Relaxed structures from a DFT study of interstitial Zn at the As core of the 90° Shockley partial in GaAs (F-43m)

They can include metastable forms and reference structures, such as a clean host or a free molecule. Learned potentials proposed many of the starting structures, and made any amorphous part.

The host after the guest has left (288 As and 288 Ga atoms), relaxed in r2SCAN:
576
Lattice="19.6274 -19.6999 0.0151 21.968 19.6999 -0.0305 0 0 16.0337" pbc="T T T"
As 20.425 -16.833 0.029
Ga 22.71 -15.988 0.02
As 15.646 -13.591 0.03
As 22.612 -13.536 0.013
Ga 17.97 -12.747 0.023
As 10.975 -10.3 0.031
As 17.956 -10.28 0.014
Ga 13.303 -9.453 0.009
Ga 20.278 -9.448 0.007
As 20.325 -6.988 0.004
Ga 15.7 -6.164 0.005
Ga 8.606 -6.126 0.018
As 8.519 -3.66 0.02
As 15.822 -3.702 0
As 22.764 -3.698 -0.001
Ga 3.833 -2.872 0.018
Ga 18.184 -2.887 0.002
As 38.265 -0.537 0.041
As 18.506 -0.44 0.001
Ga 1.168 0.419 0.037
Ga 20.837 0.41 -0.009
As 21.115 2.857 -0.008
As 14.334 3.009 -0.01
Ga 37.712 3.637 0.033
Ga 16.626 3.758 -0.01
As 23.569 6.149 -0.012
As 16.7 6.191 -0.012
Ga 32.922 6.892 0.02
Ga 18.999 6.99 -0.004
Ga 25.893 6.981 -0.013
As 19.03 9.432 0.004
As 25.945 9.442 -0.012
Ga 21.329 10.254 -0.013
Ga 28.267 10.264 -0.013
As 21.306 12.703 -0.011
As 28.257 12.731 -0.016
Ga 23.601 13.533 -0.013
As 23.505 15.99 -0.01
Ga 18.811 16.66 -0.013
As 32.107 -0.731 0.116
As 3.507 -0.413 0.075
Ga 7.9 0.437 0.06
As 35.397 2.693 0.103
As 36.176 -3.77 0.22
Ga 13.882 0.624 0.248
As 34.258 -1.553 1.112
Ga 11.612 0.633 1.335
Ga 33.083 -6.178 1.949
As 32.938 -3.674 1.885
As 12.237 -3.586 1.864
As 10.95 2.954 1.9
Ga 8.718 7.076 1.946
Ga 19.268 -15.997 2.039
As 19.155 -13.546 2.027
As 26.056 -13.465 1.99
Ga 14.442 -12.798 2.038
Ga 21.46 -12.712 2.016
As 14.456 -10.304 2.02
As 21.437 -10.258 2.011
As 28.349 -10.183 1.979
Ga 16.788 -9.463 2.02
Ga 9.81 -9.414 2.024
Ga 23.742 -9.417 2.006
Ga 30.668 -9.381 1.983
As 16.838 -6.99 2.022
As 23.782 -6.968 2.003
As 9.832 -6.916 2.015
As 30.714 -6.92 1.976
Ga 19.176 -6.17 2.012
Ga 12.178 -6.079 1.951
Ga 26.091 -6.141 1.992
As 5.046 -3.672 2.026
As 19.301 -3.708 2.018
As 26.181 -3.69 1.998
Ga 21.643 -2.87 2.004
Ga 28.496 -2.877 1.996
Ga 14.67 -2.834 1.984
As 21.924 -0.421 2.007
As 28.718 -0.423 1.968
Ga 17.469 0.418 2.018
Ga 24.274 0.422 1.976
Ga 31.036 0.354 2.017
Ga 39.345 0.423 1.991
As 31.642 2.761 2.028
As 4.238 2.89 2.01
As 17.695 2.868 1.992
As 24.588 2.87 1.982
Ga 20.005 3.693 1.998
Ga 26.952 3.683 1.96
Ga 6.488 3.794 1.966
Ga 13.198 3.845 1.968
As 34.086 5.992 2.031
As 20.12 6.145 1.995
As 27.056 6.151 1.981
As 13.262 6.265 1.989
Ga 15.573 7.007 1.991
Ga 22.432 6.974 1.99
Ga 29.402 6.95 1.97
As 15.592 9.442 1.986
As 22.481 9.427 1.988
As 29.45 9.436 1.981
Ga 17.883 10.275 2.002
Ga 24.79 10.266 1.991
As 17.844 12.716 2.003
As 24.78 12.726 1.99
Ga 20.138 13.508 1.993
Ga 27.091 13.563 1.993
As 20.038 15.951 1.996
Ga 22.302 16.793 1.989
As 22.029 19.259 1.989
As 16.964 -16.842 2.058
Ga 7.36 -2.802 2.063
As 15.163 -0.41 2.061
Ga 4.672 0.445 2.066
Ga 34.11 3.456 2.101
As 7.053 -0.341 2.2
Ga 34.362 -0.766 3.403
As 11.75 -0.366 3.668
As 36.102 -3.594 3.861
Ga 11.174 -2.771 3.919
Ga 9.85 3.844 3.932
As 9.848 6.274 3.941
As 20.426 -16.833 4.044
Ga 22.714 -15.98 4.03
As 15.653 -13.585 4.042
As 22.615 -13.53 4.02
Ga 17.972 -12.742 4.031
Ga 24.908 -12.686 4.008
As 10.968 -10.285 4.025
As 17.96 -10.281 4.022
As 24.889 -10.239 4.004
Ga 13.292 -9.428 4.013
Ga 20.28 -9.449 4.015
Ga 27.189 -9.413 3.988
As 20.33 -6.991 4.012
As 27.221 -6.975 3.989
As 13.323 -6.93 3.989
Ga 29.532 -6.197 3.989
Ga 15.676 -6.138 4.023
Ga 22.647 -6.149 4.006
Ga 8.678 -6.026 4.024
As 29.571 -3.769 3.991
As 15.769 -3.665 4.031
As 22.766 -3.696 4.007
As 8.704 -3.511 4.03
Ga 31.858 -2.996 3.993
Ga 3.812 -2.885 4.019
Ga 18.151 -2.871 4.017
Ga 25.086 -2.857 4.002
As 32.037 -0.586 4.006
As 38.343 -0.478 3.99
As 3.493 -0.424 4.021
As 25.348 -0.407 3.998
Ga 1.169 0.419 4.004
Ga 20.822 0.413 4.027
Ga 27.672 0.433 3.988
As 14.273 2.891 3.955
As 21.124 2.86 3.999
As 28.059 2.874 3.992
As 7.57 3.014 3.99
Ga 16.575 3.692 3.99
Ga 23.458 3.7 3.99
Ga 30.439 3.672 3.989
Ga 37.715 3.652 4.042
As 16.679 6.142 3.987
As 30.541 6.138 3.993
As 23.581 6.159 3.992
Ga 32.899 6.916 4.003
Ga 18.981 6.965 3.995
Ga 25.909 6.99 3.987
Ga 12.14 7.07 3.988
As 19.02 9.415 3.992
As 12.149 9.502 3.984
As 25.966 9.458 3.991
Ga 21.326 10.228 3.991
Ga 14.459 10.268 3.981
Ga 28.295 10.295 3.986
As 14.48 12.709 3.983
As 21.306 12.673 3.983
As 28.314 12.781 3.988
Ga 23.594 13.518 3.992
Ga 16.724 13.66 3.994
As 23.493 15.974 3.986
Ga 18.792 16.733 3.974
As 18.471 -0.421 4.067
Ga 14.051 0.424 4.056
As 35.4 2.749 4.146
Ga 8.064 0.63 4.263
Ga 36.116 0.368 4.524
Ga 10.326 0.629 5.353
As 10.934 2.953 5.911
As 20.051 15.911 5.947
As 19.142 -13.562 6.036
As 26.048 -13.473 6.023
Ga 14.428 -12.789 6.035
Ga 21.452 -12.721 6.027
As 14.453 -10.299 6.018
As 21.436 -10.264 6.018
As 28.335 -10.206 5.991
Ga 16.786 -9.468 6.023
Ga 9.809 -9.413 6.028
Ga 23.743 -9.415 6.005
Ga 30.642 -9.405 6.004
As 16.843 -6.999 6.014
As 23.791 -6.964 6.005
As 30.672 -6.967 6.002
As 9.831 -6.917 6.028
Ga 19.178 -6.174 6.014
Ga 32.981 -6.173 5.996
Ga 12.175 -6.079 6.01
Ga 26.106 -6.132 5.995
As 5.024 -3.701 6.015
As 19.304 -3.714 6.01
As 26.208 -3.68 5.998
As 33.063 -3.726 6.001
As 12.228 -3.582 6.003
Ga 21.645 -2.876 6.011
Ga 28.525 -2.855 5.994
Ga 7.331 -2.831 6.016
As 21.94 -0.426 6.017
As 28.77 -0.401 5.992
Ga 24.265 0.433 6.008
Ga 31.098 0.426 5.984
Ga 39.428 0.351 5.976
As 31.592 2.843 5.997
As 4.232 2.894 6.018
As 17.676 2.861 6.002
As 24.575 2.879 6.004
Ga 19.999 3.682 6
Ga 26.925 3.711 6.003
Ga 6.494 3.787 6.021
Ga 13.224 3.753 5.963
As 20.118 6.138 5.996
As 34.052 6.074 6.02
As 13.251 6.199 5.978
As 27.047 6.171 6.003
Ga 15.558 6.978 5.982
Ga 22.433 6.965 5.999
Ga 29.387 6.985 6.001
Ga 8.712 7.055 5.961
As 15.588 9.415 5.973
As 22.479 9.419 5.997
As 29.443 9.458 6
Ga 24.79 10.25 5.998
Ga 17.879 10.252 5.983
As 17.855 12.699 5.975
As 24.773 12.709 5.994
Ga 20.158 13.476 5.987
Ga 27.084 13.537 5.991
Ga 22.317 16.782 5.991
As 22.116 19.252 6.01
As 16.941 -16.909 6.069
Ga 19.24 -16.017 6.054
Ga 35.442 -3.06 6.116
Ga 14.634 -2.804 6.056
As 6.799 -0.407 6.098
Ga 4.504 0.441 6.051
Ga 17.313 0.419 6.071
Ga 34.023 3.579 6.058
As 14.914 -0.347 6.194
As 35.974 -0.659 6.759
As 10.199 -0.395 7.673
Ga 10.836 -2.798 7.92
As 38.22 -0.643 7.86
As 32.158 -0.478 7.929
Ga 9.86 3.8 7.93
As 20.435 -16.84 8.044
Ga 22.718 -15.984 8.038
As 15.589 -13.66 8.037
As 22.618 -13.531 8.027
Ga 17.927 -12.784 8.033
Ga 24.899 -12.656 8.015
As 10.964 -10.267 8.043
As 17.939 -10.307 8.029
As 24.885 -10.215 8.011
Ga 20.266 -9.462 8.021
Ga 13.299 -9.446 8.021
Ga 27.19 -9.397 7.992
As 13.351 -6.966 7.995
As 20.321 -6.998 8.019
As 27.226 -6.954 7.998
Ga 15.698 -6.163 8.02
Ga 22.645 -6.156 8.012
Ga 29.534 -6.156 7.997
Ga 8.609 -6.132 8.035
As 8.521 -3.665 8.038
As 15.819 -3.7 8.015
As 22.767 -3.698 8.014
As 29.611 -3.707 7.991
Ga 3.837 -2.881 8.033
Ga 18.179 -2.885 8.018
Ga 25.095 -2.856 8.006
Ga 31.922 -2.943 7.979
As 18.507 -0.437 8.019
As 25.356 -0.404 8.015
Ga 20.839 0.414 8.016
Ga 27.688 0.434 8.013
As 7.616 2.902 8.004
As 21.118 2.86 8.009
As 28.064 2.878 8.013
As 14.333 3.008 8.002
Ga 37.603 3.536 8.018
Ga 23.451 3.697 8.016
Ga 30.445 3.683 8.017
Ga 16.628 3.756 8
As 30.539 6.149 8.016
As 9.831 6.231 7.959
As 16.7 6.189 7.995
As 23.573 6.152 8.009
Ga 32.891 6.941 8.028
Ga 12.129 7.014 7.981
Ga 19.001 6.986 7.995
Ga 25.9 6.976 8.017
As 12.131 9.443 7.984
As 19.03 9.428 7.989
As 25.947 9.438 8.01
Ga 14.446 10.189 7.979
Ga 21.334 10.24 8.002
Ga 28.271 10.258 8.015
As 14.45 12.609 7.966
As 21.315 12.688 8.001
As 28.259 12.725 8.005
Ga 16.75 13.372 8.047
Ga 23.61 13.522 8.004
As 23.508 15.977 7.999
Ga 18.97 16.63 8.004
As 3.517 -0.421 8.102
Ga 1.182 0.411 8.069
Ga 7.904 0.434 8.091
As 35.145 2.757 8.1
As 36.342 -3.913 8.177
Ga 34.428 0.381 8.293
Ga 13.885 0.623 8.257
Ga 11.61 0.626 9.361
As 12.237 -3.588 9.882
Ga 31.074 0.398 9.909
As 10.948 2.946 9.918
As 16.917 -16.87 10.035
Ga 19.239 -16.019 10.029
As 19.136 -13.564 10.032
As 26.036 -13.485 10.005
Ga 14.438 -12.782 10.046
Ga 21.447 -12.722 10.024
As 14.457 -10.293 10.031
As 21.433 -10.266 10.023
As 28.306 -10.229 9.995
Ga 16.788 -9.459 10.033
Ga 30.612 -9.463 10.002
Ga 23.739 -9.419 10.018
As 16.839 -6.986 10.035
As 23.785 -6.968 10.014
As 30.614 -7.036 10
As 9.832 -6.914 10.038
Ga 32.933 -6.348 9.984
Ga 19.177 -6.168 10.025
Ga 12.178 -6.08 9.969
Ga 26.096 -6.134 10.003
As 32.907 -3.94 9.965
As 5.045 -3.676 10.046
As 19.297 -3.706 10.03
As 26.206 -3.683 10.004
Ga 21.637 -2.867 10.017
Ga 28.526 -2.865 9.994
Ga 14.669 -2.834 10
As 21.923 -0.417 10.037
As 28.763 -0.411 10.025
Ga 17.465 0.421 10.034
Ga 24.274 0.426 10.039
Ga 39.189 0.383 9.968
As 31.611 2.816 10.019
As 4.232 2.877 10.027
As 17.693 2.871 10.009
As 24.587 2.874 10.024
Ga 20.005 3.693 10.014
Ga 26.952 3.687 10.046
Ga 6.479 3.779 9.984
Ga 13.196 3.833 9.985
As 20.119 6.143 10.003
As 13.257 6.249 10.004
As 27.055 6.154 10.027
Ga 8.694 7.042 9.961
Ga 15.57 6.983 10.004
Ga 22.432 6.971 10.013
Ga 29.402 6.956 10.046
As 15.587 9.412 9.998
As 22.482 9.425 10.009
As 29.449 9.439 10.025
Ga 17.899 10.177 10.021
Ga 24.792 10.262 10.014
As 17.889 12.602 10.042
As 24.785 12.722 10.011
Ga 20.162 13.464 10.019
Ga 27.096 13.559 10.015
As 20.08 15.912 10.04
Ga 22.33 16.788 10.005
As 21.929 19.242 9.957
Ga 9.809 -9.411 10.055
Ga 35.137 -3.084 10.134
Ga 7.36 -2.807 10.082
As 15.159 -0.409 10.077
Ga 4.661 0.434 10.098
Ga 34.028 3.624 10.088
As 34.053 6.103 10.057
As 7.047 -0.347 10.226
As 34.582 -0.685 10.499
As 32.356 -0.671 11.683
As 11.754 -0.371 11.688
Ga 11.175 -2.774 11.938
As 20.404 -16.838 12.04
Ga 22.699 -15.99 12.037
As 15.666 -13.56 12.045
As 22.602 -13.538 12.031
Ga 17.983 -12.732 12.04
Ga 24.895 -12.695 12.022
As 17.967 -10.273 12.033
As 24.876 -10.246 12.02
Ga 13.297 -9.422 12.032
Ga 20.285 -9.445 12.028
Ga 27.176 -9.42 12.005
As 20.333 -6.988 12.024
As 27.203 -6.979 12.006
As 13.325 -6.926 12.007
Ga 29.508 -6.187 12.002
Ga 15.679 -6.134 12.038
Ga 22.65 -6.148 12.018
Ga 8.68 -6.026 12.049
As 15.77 -3.661 12.048
As 22.762 -3.696 12.011
As 29.541 -3.748 12.012
Ga 31.859 -3.074 11.959
Ga 3.81 -2.881 12.038
Ga 18.151 -2.868 12.033
Ga 25.078 -2.851 12.002
As 38.241 -0.488 12.014
As 3.429 -0.427 12.028
As 25.405 -0.412 12.025
Ga 1.074 0.406 12.006
Ga 20.813 0.416 12.05
As 28.104 2.829 12.048
As 35.404 2.839 12.045
As 14.269 2.886 11.976
As 21.119 2.864 12.022
As 7.563 3.004 12.007
Ga 16.57 3.688 12.011
Ga 23.455 3.701 12.026
Ga 37.721 3.683 12.027
Ga 9.843 3.83 11.951
As 16.675 6.135 12.008
As 23.577 6.16 12.019
As 9.837 6.255 11.956
Ga 18.986 6.933 12.017
Ga 12.131 7.04 12.006
Ga 25.905 6.993 12.024
As 19.034 9.371 12.021
As 12.131 9.462 11.999
As 25.965 9.461 12.018
Ga 14.448 10.206 12.004
Ga 21.328 10.219 12.016
Ga 28.295 10.298 12.022
As 14.438 12.627 11.999
As 21.318 12.668 12.016
As 28.314 12.783 12.015
Ga 16.735 13.415 12.03
Ga 23.601 13.521 12.01
As 23.494 15.98 12.016
Ga 18.885 16.737 12.021
As 10.97 -10.274 12.064
As 36.28 -3.855 12.107
As 8.704 -3.511 12.051
As 18.464 -0.418 12.086
Ga 14.051 0.42 12.076
Ga 27.783 0.363 12.135
Ga 35.981 0.437 12.109
Ga 30.506 3.584 12.063
As 30.568 6.083 12.054
Ga 32.904 6.933 12.067
Ga 8.064 0.623 12.286
Ga 10.321 0.625 13.366
As 10.932 2.948 13.93
As 19.147 -13.555 14.049
As 26.034 -13.485 14.038
Ga 21.454 -12.721 14.042
As 14.473 -10.274 14.034
As 21.432 -10.266 14.035
As 28.312 -10.231 14.006
Ga 16.803 -9.452 14.038
Ga 23.736 -9.422 14.023
Ga 30.616 -9.441 14.013
As 16.851 -6.986 14.03
As 23.777 -6.974 14.023
As 30.619 -7.015 14.01
Ga 32.926 -6.26 14.011
Ga 19.186 -6.166 14.028
Ga 12.177 -6.081 14.031
Ga 26.086 -6.147 14.011
As 32.919 -3.838 14.002
As 5.021 -3.693 14.034
As 19.31 -3.709 14.024
As 26.157 -3.703 13.998
As 12.228 -3.584 14.023
Ga 21.651 -2.872 14.022
Ga 7.327 -2.823 14.034
Ga 28.428 -2.796 13.974
As 29.085 -0.466 14.006
As 34.941 -0.536 14.011
As 21.948 -0.424 14.028
Ga 32.601 0.336 13.97
Ga 24.282 0.418 14.016
Ga 39.302 0.392 14.039
As 31.856 2.731 14.021
As 4.216 2.889 14.028
As 17.671 2.86 14.023
As 24.594 2.87 14.023
Ga 13.22 3.748 13.986
Ga 19.992 3.679 14.024
Ga 26.957 3.696 14.028
Ga 6.481 3.778 14.033
As 20.113 6.133 14.028
As 13.247 6.192 14.001
As 27.055 6.16 14.025
Ga 8.698 7.035 13.974
Ga 15.555 6.969 14.01
Ga 22.425 6.966 14.02
Ga 29.402 6.958 14.032
As 15.587 9.402 14.006
As 22.476 9.42 14.023
As 29.45 9.44 14.025
Ga 17.893 10.196 14.018
Ga 24.784 10.258 14.017
As 17.892 12.624 14.014
As 24.77 12.718 14.016
Ga 20.157 13.496 14.005
Ga 27.08 13.548 14.009
As 20.052 15.947 14.022
Ga 22.316 16.8 14.022
As 22.022 19.264 14.033
As 16.939 -16.859 14.071
Ga 19.248 -16.012 14.058
Ga 14.478 -12.751 14.054
Ga 9.811 -9.415 14.063
As 9.832 -6.919 14.054
Ga 14.635 -2.805 14.076
As 6.777 -0.403 14.108
Ga 4.478 0.435 14.05
Ga 17.305 0.418 14.092
Ga 34.191 3.589 14.088
As 34.133 6.079 14.057
Ga 35.217 -3.04 14.15
As 14.911 -0.348 14.216
As 10.195 -0.391 15.683
Ga 31.639 -3.113 15.936
Ga 10.834 -2.794 15.936
Ga 27.772 0.353 15.885
Ga 9.859 3.808 15.947
Ga 24.892 -12.668 16.034
As 24.869 -10.234 16.031
Ga 27.17 -9.431 16.013
As 13.353 -6.971 16.015
As 27.183 -7.002 16.019
Ga 22.646 -6.153 16.031
Ga 29.482 -6.227 16.016
As 29.382 -3.813 15.974
Ga 25.087 -2.856 16.014
As 25.395 -0.415 16.008
Ga 35.98 0.268 15.963
As 28.12 2.819 16.002
As 7.614 2.908 16.017
Ga 30.539 3.559 16.006
Ga 23.448 3.693 16.017
As 30.578 6.064 16.009
As 9.834 6.241 15.976
Ga 12.132 7.03 16.002
As 12.141 9.465 15.998
Ga 14.455 10.223 16.006
As 14.497 12.651 15.967
Ga 16.777 13.538 15.978
